Relaxed structures: Pmc21 InGaN2(100) [wurtzite (11-20)] on I41/amd BaCu2O2(001)

1 cell of InGaN2(100) on 1 of BaCu2O2(001), with [001] along [100]; the film is strained by +4.5% and −2.7% in the plane and −0.1% along its normal. The learned potential PET-MAD placed the film on the substrate, for up to three pairs of terminations. DFT then relaxed up to 6 Å on each side of the interface, with the rest of the substrate held and the rest of the film rigid, and the same atoms of each slab alone.

The interface (8 Ba, 16 Cu, 14 Ga, 14 In, 28 N and 16 O atoms), relaxed in r2SCAN+rVV10:
96
Lattice="5.6927 0 0 0 5.6927 0 0 0 56" pbc="T T F"
O 5.657 0.018 7.239
Ba 2.846 5.625 7.203
Cu 5.679 1.822 7.268
O 2.84 2.892 7.619
Cu 1.48 2.893 8.812
Cu 4.196 2.895 8.818
Ba 5.687 0.007 9.843
O 2.843 0.006 9.921
O 5.687 2.953 9.88
Cu 2.845 1.444 11.079
Cu 2.845 4.246 11.067
O 2.846 2.846 12.279
Ba 0 2.846 12.383
O 0 0 12.486
Cu 1.423 0 13.636
Cu 4.269 0 13.636
O 2.846 0 14.786
Ba 2.846 2.846 14.89
O 0 2.846 14.993
Cu 0 1.423 16.143
Cu 0 4.269 16.143
O 0 0 17.293
Ba 2.846 0 17.396
O 2.846 2.846 17.5
Cu 1.423 2.846 18.65
Cu 4.269 2.846 18.65
O 0 2.846 19.799
Ba 0 0 19.903
O 2.846 0 20.007
Cu 2.848 1.431 21.12
Cu 2.847 4.259 21.119
O 2.859 2.843 22.253
Ba 5.673 2.869 22.435
O 0.017 0.071 22.567
Cu 1.428 0.027 23.722
Cu 4.336 0.028 23.774
O 2.868 0.003 24.883
Ba 2.781 2.93 24.864
O 5.666 2.919 25.047
Cu 0.095 4.619 25.809
In 2.617 0.188 27.101
In 5.429 2.114 27.063
N 0.466 0.123 27.171
N 3.316 2.151 27.259
N 0.671 3.151 28.72
N 3.515 4.802 28.715
Ga 2.659 3.045 28.799
Ga 5.505 4.902 28.778
N 0.423 0.083 30.438
In 2.631 0.142 30.409
In 5.474 2.142 30.41
N 3.272 2.194 30.471
Ga 2.644 3.07 32.091
N 0.652 3.16 32.092
N 3.495 4.823 32.09
Ga 5.478 4.909 32.091
N 0.407 0.081 33.76
In 2.613 0.147 33.759
In 5.473 2.137 33.76
N 3.26 2.199 33.759
Ga 2.644 3.07 35.429
N 0.652 3.16 35.429
N 3.495 4.823 35.428
Ga 5.478 4.909 35.429
N 0.407 0.081 37.098
In 2.613 0.147 37.097
In 5.473 2.137 37.098
N 3.26 2.199 37.096
Ga 2.644 3.07 38.766
N 0.652 3.16 38.767
N 3.495 4.823 38.765
Ga 5.478 4.909 38.766
N 0.407 0.081 40.435
In 2.613 0.147 40.434
In 5.473 2.137 40.435
N 3.26 2.199 40.434
Ga 2.644 3.07 42.103
N 0.652 3.16 42.104
N 3.495 4.823 42.102
Ga 5.478 4.909 42.103
N 0.407 0.081 43.773
In 2.613 0.147 43.771
In 5.473 2.137 43.773
N 3.26 2.199 43.771
Ga 2.633 3.083 45.405
Ga 5.476 4.891 45.407
N 0.643 3.139 45.454
N 3.487 4.837 45.451
N 0.436 0.078 47.077
N 3.283 2.204 47.077
In 2.644 0.181 47.179
In 5.49 2.1 47.179
Ga 2.538 3.292 48.491
Ga 5.387 4.681 48.49
N 0.72 3.163 48.796
N 3.569 4.808 48.793

The strained slab of Pmc21 InGaN2(100) [wurtzite (11-20)] alone (14 Ga, 14 In and 28 N atoms), relaxed in r2SCAN+rVV10:
56
Lattice="5.6927 0 0 0 5.6927 0 0 0 35.84" pbc="T T F"
N 0.431 0.088 7.097
N 3.278 2.196 7.097
In 2.491 0.267 7.18
In 5.337 2.016 7.182
Ga 2.648 3.066 8.7
N 0.659 3.163 8.679
N 3.504 4.815 8.678
Ga 5.494 4.912 8.7
N 0.412 0.08 10.401
In 2.62 0.144 10.384
In 5.47 2.142 10.386
N 3.261 2.204 10.399
Ga 2.645 3.07 12.05
N 3.496 4.822 12.049
Ga 5.48 4.908 12.05
N 0.653 3.16 12.05
N 0.409 0.08 13.719
In 2.615 0.146 13.718
In 5.474 2.136 13.719
N 3.262 2.198 13.717
Ga 2.645 3.07 15.387
N 0.653 3.16 15.388
N 3.496 4.822 15.386
Ga 5.48 4.908 15.387
N 0.409 0.08 17.056
In 2.615 0.146 17.055
In 5.474 2.136 17.056
N 3.262 2.198 17.055
Ga 2.645 3.07 18.725
N 0.653 3.16 18.725
N 3.496 4.822 18.724
Ga 5.48 4.908 18.725
N 0.409 0.08 20.394
In 2.615 0.146 20.393
In 5.474 2.136 20.394
N 3.262 2.198 20.392
Ga 2.645 3.07 22.062
N 0.653 3.16 22.063
N 3.496 4.822 22.061
Ga 5.48 4.908 22.062
N 0.409 0.08 23.731
In 2.615 0.146 23.73
In 5.474 2.136 23.731
N 3.262 2.198 23.73
N 0.645 3.138 25.413
Ga 2.634 3.083 25.364
N 3.489 4.836 25.41
Ga 5.478 4.89 25.366
N 0.437 0.077 27.035
N 3.284 2.203 27.035
In 2.645 0.181 27.137
In 5.492 2.099 27.138
Ga 5.388 4.68 28.449
Ga 2.54 3.292 28.45
N 0.721 3.162 28.755
N 3.57 4.807 28.752

The interface (8 Ba, 16 Cu, 14 Ga, 14 In, 28 N and 16 O atoms), relaxed in r2SCAN+rVV10:
96
Lattice="5.6927 0 0 0 5.6927 0 0 0 56" pbc="T T F"
O 5.657 0.018 7.41
Cu 5.679 1.822 7.439
Ba 2.846 5.625 7.374
O 2.84 2.892 7.79
Cu 1.48 2.893 8.982
Cu 4.196 2.895 8.989
Ba 5.687 0.007 10.013
O 2.843 0.006 10.092
O 5.687 2.953 10.05
Cu 2.845 1.444 11.249
Cu 2.845 4.246 11.237
O 2.846 2.846 12.45
Ba 0 2.846 12.553
O 0 0 12.657
Cu 1.423 0 13.807
Cu 4.269 0 13.807
O 2.846 0 14.957
Ba 2.846 2.846 15.06
O 0 2.846 15.164
Cu 0 1.423 16.314
Cu 0 4.269 16.314
O 0 0 17.463
Ba 2.846 0 17.567
O 2.846 2.846 17.671
Cu 1.423 2.846 18.82
Cu 4.269 2.846 18.82
O 0 2.846 19.97
Ba 0 0 20.074
O 2.846 0 20.177
Cu 2.861 1.429 21.282
Cu 2.857 4.261 21.282
O 2.901 2.842 22.402
Ba 5.671 2.876 22.626
O 0.028 0.12 22.737
Cu 1.465 0.028 23.87
Cu 4.351 0.032 23.959
Ba 2.736 2.939 24.973
O 2.887 5.627 25.078
O 5.654 2.902 25.316
Cu 0.141 4.673 25.838
N 0.638 0.366 26.965
Ga 5.384 2.034 27.039
Ga 2.564 0.326 27.078
N 3.495 1.946 27.128
N 3.207 5.029 28.644
In 5.404 4.992 28.621
N 0.37 2.94 28.669
In 2.555 2.994 28.685
Ga 2.578 0.223 30.324
N 0.592 0.306 30.307
N 3.443 1.962 30.345
Ga 5.422 2.057 30.321
N 0.349 2.924 31.985
In 2.555 2.99 31.984
N 3.202 5.042 31.983
In 5.415 4.981 31.985
Ga 2.586 0.221 33.653
N 0.594 0.311 33.654
N 3.437 1.974 33.652
Ga 5.42 2.06 33.653
N 0.349 2.924 35.322
In 2.555 2.99 35.321
N 3.202 5.042 35.321
In 5.415 4.981 35.322
Ga 2.586 0.221 36.991
N 0.594 0.311 36.991
N 3.437 1.974 36.99
Ga 5.42 2.06 36.991
N 0.349 2.924 38.66
In 2.555 2.99 38.659
N 3.202 5.042 38.658
In 5.415 4.981 38.66
Ga 2.586 0.221 40.328
N 0.594 0.311 40.329
N 3.437 1.974 40.327
Ga 5.42 2.06 40.328
N 0.349 2.924 41.997
In 2.555 2.99 41.996
N 3.202 5.042 41.996
In 5.415 4.981 41.997
Ga 2.586 0.221 43.666
N 0.594 0.311 43.666
N 3.437 1.974 43.664
Ga 5.42 2.06 43.666
N 0.347 2.92 45.324
In 2.557 2.993 45.321
In 5.407 4.982 45.321
N 3.198 5.053 45.325
Ga 2.585 0.223 47.021
N 0.593 0.309 47.035
N 3.439 1.972 47.033
Ga 5.43 2.058 47.02
In 2.42 3.131 48.513
In 5.267 4.84 48.514
N 0.37 2.92 48.628
N 3.218 5.052 48.627

The strained slab of Pmc21 InGaN2(100) [wurtzite (11-20)] alone (14 Ga, 14 In and 28 N atoms), relaxed in r2SCAN+rVV10:
56
Lattice="5.6927 0 0 0 5.6927 0 0 0 35.84" pbc="T T F"
N 0.65 0.318 7.092
N 3.497 1.958 7.092
Ga 2.468 0.443 7.395
Ga 5.314 1.833 7.395
In 2.575 3.023 8.705
In 5.422 4.945 8.704
N 0.376 2.924 8.81
N 3.223 5.044 8.81
N 0.583 0.29 10.429
N 3.427 1.987 10.431
Ga 2.572 0.235 10.475
Ga 5.415 2.041 10.474
N 0.348 2.923 12.11
In 2.554 2.99 12.109
N 3.201 5.041 12.109
In 5.414 4.98 12.11
Ga 2.585 0.22 13.778
N 0.593 0.31 13.779
N 3.436 1.973 13.777
Ga 5.419 2.059 13.778
N 0.348 2.923 15.447
In 2.554 2.99 15.446
N 3.201 5.041 15.446
In 5.414 4.98 15.448
Ga 2.585 0.22 17.116
N 0.593 0.31 17.116
N 3.436 1.973 17.115
Ga 5.419 2.059 17.116
N 0.348 2.923 18.785
In 2.554 2.99 18.784
N 3.201 5.041 18.784
In 5.414 4.98 18.785
Ga 2.585 0.22 20.453
N 0.593 0.31 20.454
N 3.436 1.973 20.452
Ga 5.419 2.059 20.453
N 0.348 2.923 22.122
In 2.554 2.99 22.121
N 3.201 5.041 22.121
In 5.414 4.98 22.123
Ga 2.585 0.22 23.791
N 0.593 0.31 23.791
N 3.436 1.973 23.79
Ga 5.419 2.059 23.791
N 0.346 2.919 25.449
In 2.556 2.993 25.446
In 5.407 4.981 25.446
N 3.197 5.052 25.45
Ga 2.584 0.222 27.146
Ga 5.429 2.057 27.146
N 0.592 0.308 27.16
N 3.438 1.971 27.158
In 2.42 3.131 28.638
In 5.266 4.84 28.639
N 0.369 2.919 28.753
N 3.217 5.051 28.752
